Relaxed structures: Pnma Ca2Ge(001) on R-3m KPrO2(10-14)

3 cells of Ca2Ge(001) on 4 of KPrO2(10-14), with [100] along [1-210]; the film is strained by +3.7% and −4.2% in the plane and +0.1% along its normal. The learned potential PET-MAD placed the film on the substrate, for up to three pairs of terminations. DFT then relaxed up to 6 Å on each side of the interface, with the rest of the substrate held and the rest of the film rigid, and the same atoms of each slab alone.

The interface (60 Ca, 30 Ge, 28 K, 56 O and 28 Pr atoms), relaxed in r2SCAN+rVV10:
202
Lattice="7.2941 0 0 0 15 0 0 0 53.76" pbc="T T F"
K 0.005 4.317 7.184
K 3.652 4.317 7.184
K 0.005 11.817 7.184
K 3.652 11.817 7.184
O 1.821 6.493 7.296
O 5.468 6.493 7.296
O 1.821 13.993 7.296
O 5.468 13.993 7.296
Pr 3.644 0.465 7.362
Pr 7.291 0.465 7.362
Pr 3.644 7.965 7.362
Pr 7.291 7.965 7.362
O 1.822 2.133 7.55
O 5.469 2.133 7.55
O 1.822 9.633 7.55
O 5.469 9.633 7.55
O 0.001 0.746 9.713
O 3.648 0.746 9.713
O 0.001 8.246 9.713
O 3.648 8.246 9.713
Pr 1.82 2.377 9.92
Pr 5.467 2.377 9.92
Pr 1.82 9.877 9.92
Pr 5.467 9.877 9.92
K 1.826 6.088 9.975
K 5.473 6.088 9.975
K 1.826 13.588 9.975
K 5.473 13.588 9.975
O 0 3.954 10.162
O 3.647 3.954 10.162
O 0 11.454 10.162
O 3.647 11.454 10.162
O 1.823 2.56 12.415
O 5.471 2.56 12.415
O 1.823 10.06 12.415
O 5.471 10.06 12.415
K 0 0.406 12.604
K 3.647 0.406 12.604
Pr 0 4.156 12.604
Pr 3.647 4.156 12.604
K 0 7.906 12.604
K 3.647 7.906 12.604
Pr 0 11.656 12.604
Pr 3.647 11.656 12.604
O 1.823 5.753 12.793
O 5.471 5.753 12.793
O 1.823 13.253 12.793
O 5.471 13.253 12.793
O 0 4.333 15.028
O 3.647 4.333 15.028
O 0 11.833 15.028
O 3.647 11.833 15.028
K 1.823 2.18 15.217
K 5.471 2.18 15.217
Pr 1.823 5.93 15.217
Pr 5.471 5.93 15.217
K 1.823 9.68 15.217
K 5.471 9.68 15.217
Pr 1.823 13.43 15.217
Pr 5.471 13.43 15.217
O 0 0.026 15.406
O 3.647 0.026 15.406
O 0 7.526 15.406
O 3.647 7.526 15.406
O 1.823 6.107 17.642
O 5.471 6.107 17.642
O 1.823 13.607 17.642
O 5.471 13.607 17.642
Pr 0 0.203 17.831
Pr 3.647 0.203 17.831
K 0 3.953 17.831
K 3.647 3.953 17.831
Pr 0 7.703 17.831
Pr 3.647 7.703 17.831
K 0 11.453 17.831
K 3.647 11.453 17.831
O 1.823 1.8 18.02
O 5.471 1.8 18.02
O 1.823 9.3 18.02
O 5.471 9.3 18.02
O 0.03 7.872 20.249
O 3.628 7.883 20.248
O 3.654 0.402 20.301
O 7.273 0.394 20.285
K 1.792 5.737 20.409
Pr 1.802 9.487 20.423
Pr 5.506 9.472 20.431
Pr 1.791 2.003 20.489
Pr 5.492 1.98 20.477
K 5.528 5.765 20.479
K 1.771 13.245 20.503
K 5.518 13.21 20.503
O 3.628 11.141 20.619
O 3.665 3.626 20.66
O 0.021 11.084 20.748
O 7.253 3.599 20.751
O 5.419 9.62 22.702
O 1.841 2.24 22.799
O 1.88 9.585 22.826
K 3.593 7.553 22.915
Pr 3.633 11.197 22.92
Pr 3.694 3.815 22.969
K 3.633 14.983 23.014
O 5.42 2.135 23.119
O 5.425 5.511 23.201
K 0.184 7.507 23.241
Pr 7.291 11.086 23.248
K 7.242 14.931 23.222
Pr 0.023 3.816 23.292
O 5.431 12.611 23.4
O 1.89 12.789 23.525
O 1.965 5.172 23.699
Ca 5.196 6.482 25.33
Ca 5.151 1.802 25.594
Ca 5.169 12.254 25.67
Ca 2.001 13.639 25.702
Ca 2.191 4.685 26.056
Ge 6.583 9.431 26.054
Ca 2.306 9.369 26.23
Ge 6.666 4.276 26.338
Ge 6.724 14.44 26.509
Ca 0.324 1.875 27.758
Ge 3.194 2 27.816
Ca 0.071 6.944 27.754
Ge 3.124 6.924 27.797
Ge 3.077 11.817 27.848
Ca 0.091 11.805 27.854
Ca 4.931 9.375 28.584
Ca 4.807 14.492 28.637
Ca 4.912 4.346 28.651
Ca 1.31 4.388 29.831
Ca 1.259 14.365 29.784
Ca 1.338 9.376 29.896
Ge 6.71 1.88 30.628
Ge 6.71 6.88 30.628
Ge 6.71 11.88 30.628
Ca 3.701 1.888 30.792
Ca 3.701 6.888 30.792
Ca 3.701 11.888 30.792
Ca 6.048 4.377 32.214
Ca 6.048 9.377 32.214
Ca 6.048 14.377 32.214
Ge 3.038 4.386 32.377
Ge 3.038 9.386 32.377
Ge 3.038 14.386 32.377
Ca 1.125 1.875 33.145
Ca 1.125 6.875 33.145
Ca 1.125 11.875 33.145
Ca 4.776 1.868 34.362
Ca 4.776 6.868 34.362
Ca 4.776 11.868 34.362
Ge 6.689 4.384 35.129
Ge 6.689 9.384 35.129
Ge 6.689 14.384 35.129
Ca 2.404 4.377 35.293
Ca 2.404 9.377 35.293
Ca 2.404 14.377 35.293
Ca 0.054 1.889 36.718
Ca 0.054 6.889 36.718
Ca 0.054 11.889 36.718
Ge 3.064 1.88 36.88
Ge 3.064 6.88 36.88
Ge 3.064 11.88 36.88
Ca 4.975 4.392 37.649
Ca 4.975 9.392 37.649
Ca 4.975 14.392 37.649
Ca 1.328 4.396 38.863
Ca 1.328 9.396 38.863
Ca 1.328 14.396 38.863
Ge 6.71 1.88 39.632
Ge 6.71 6.88 39.632
Ge 6.71 11.88 39.632
Ca 3.701 1.888 39.796
Ca 3.701 6.888 39.796
Ca 3.701 11.888 39.796
Ca 6.048 4.377 41.218
Ca 6.048 9.377 41.218
Ca 6.048 14.377 41.218
Ge 3.038 4.386 41.381
Ge 3.038 9.386 41.381
Ge 3.038 14.386 41.381
Ca 1.164 1.881 42.147
Ca 1.164 6.881 42.147
Ca 1.164 11.881 42.147
Ca 4.826 1.872 43.365
Ca 4.826 6.872 43.365
Ca 4.826 11.872 43.365
Ge 6.647 4.374 44.19
Ge 6.647 9.374 44.19
Ge 6.647 14.374 44.19
Ca 2.338 4.376 44.272
Ca 2.338 9.376 44.272
Ca 2.338 14.376 44.272
Ca 0.24 1.87 45.782
Ge 3.174 1.879 45.801
Ca 0.24 6.87 45.782
Ge 3.174 6.879 45.801
Ca 0.24 11.87 45.782
Ge 3.174 11.879 45.801
Ca 4.633 4.38 46.525
Ca 4.633 9.379 46.525
Ca 4.633 14.379 46.525

The strained slab of Pnma Ca2Ge(001) alone (60 Ca and 30 Ge atoms), relaxed in r2SCAN+rVV10:
90
Lattice="7.2941 0 0 0 15 0 0 0 34.56" pbc="T T F"
Ca 5.139 1.911 6.77
Ca 5.139 6.911 6.77
Ca 5.139 11.911 6.77
Ca 2.248 4.411 7.496
Ge 6.588 4.41 7.484
Ca 2.248 9.411 7.497
Ge 6.588 9.41 7.485
Ca 2.249 14.411 7.496
Ge 6.588 14.41 7.485
Ca 0.131 1.91 9.019
Ca 0.13 6.909 9.019
Ca 0.13 11.909 9.019
Ge 3.115 1.912 9.088
Ge 3.115 6.912 9.088
Ge 3.115 11.912 9.088
Ca 4.931 4.411 9.917
Ca 4.932 9.412 9.917
Ca 4.932 14.412 9.917
Ca 1.307 4.408 11.149
Ca 1.307 9.407 11.149
Ca 1.307 14.407 11.149
Ge 6.718 1.903 11.904
Ge 6.718 6.903 11.904
Ge 6.718 11.903 11.904
Ca 3.709 1.911 12.068
Ca 3.709 6.911 12.068
Ca 3.709 11.911 12.068
Ca 6.055 4.4 13.49
Ca 6.055 9.399 13.49
Ca 6.055 14.399 13.49
Ge 3.045 4.409 13.653
Ge 3.045 9.409 13.653
Ge 3.045 14.409 13.653
Ca 1.133 1.898 14.421
Ca 1.133 6.898 14.421
Ca 1.133 11.898 14.421
Ca 4.783 1.891 15.638
Ca 4.783 6.891 15.638
Ca 4.783 11.891 15.638
Ge 6.697 4.407 16.405
Ge 6.697 9.407 16.405
Ge 6.697 14.407 16.405
Ca 2.412 4.4 16.569
Ca 2.412 9.4 16.569
Ca 2.412 14.4 16.569
Ca 0.062 1.912 17.994
Ca 0.062 6.912 17.994
Ca 0.062 11.912 17.994
Ge 3.072 1.902 18.156
Ge 3.072 6.902 18.156
Ge 3.072 11.902 18.156
Ca 4.983 4.415 18.925
Ca 4.983 9.415 18.925
Ca 4.983 14.415 18.925
Ca 1.336 4.418 20.139
Ca 1.336 9.418 20.139
Ca 1.336 14.418 20.139
Ge 6.718 1.903 20.908
Ge 6.718 6.903 20.908
Ge 6.718 11.903 20.908
Ca 3.709 1.911 21.072
Ca 3.709 6.911 21.072
Ca 3.709 11.911 21.072
Ca 6.055 4.4 22.494
Ca 6.055 9.399 22.494
Ca 6.055 14.399 22.494
Ge 3.045 4.409 22.657
Ge 3.045 9.409 22.657
Ge 3.045 14.409 22.657
Ca 1.172 1.904 23.423
Ca 1.172 6.904 23.423
Ca 1.172 11.904 23.423
Ca 4.834 1.894 24.641
Ca 4.834 6.894 24.641
Ca 4.834 11.894 24.641
Ca 2.345 4.399 25.548
Ge 6.655 4.396 25.466
Ca 2.345 9.399 25.548
Ge 6.655 9.396 25.466
Ca 2.345 14.399 25.548
Ge 6.655 14.396 25.466
Ca 0.248 1.893 27.058
Ge 3.182 1.902 27.077
Ca 0.248 6.893 27.058
Ge 3.182 6.902 27.077
Ca 0.248 11.893 27.058
Ge 3.182 11.902 27.077
Ca 4.641 4.402 27.801
Ca 4.641 9.402 27.801
Ca 4.641 14.402 27.801
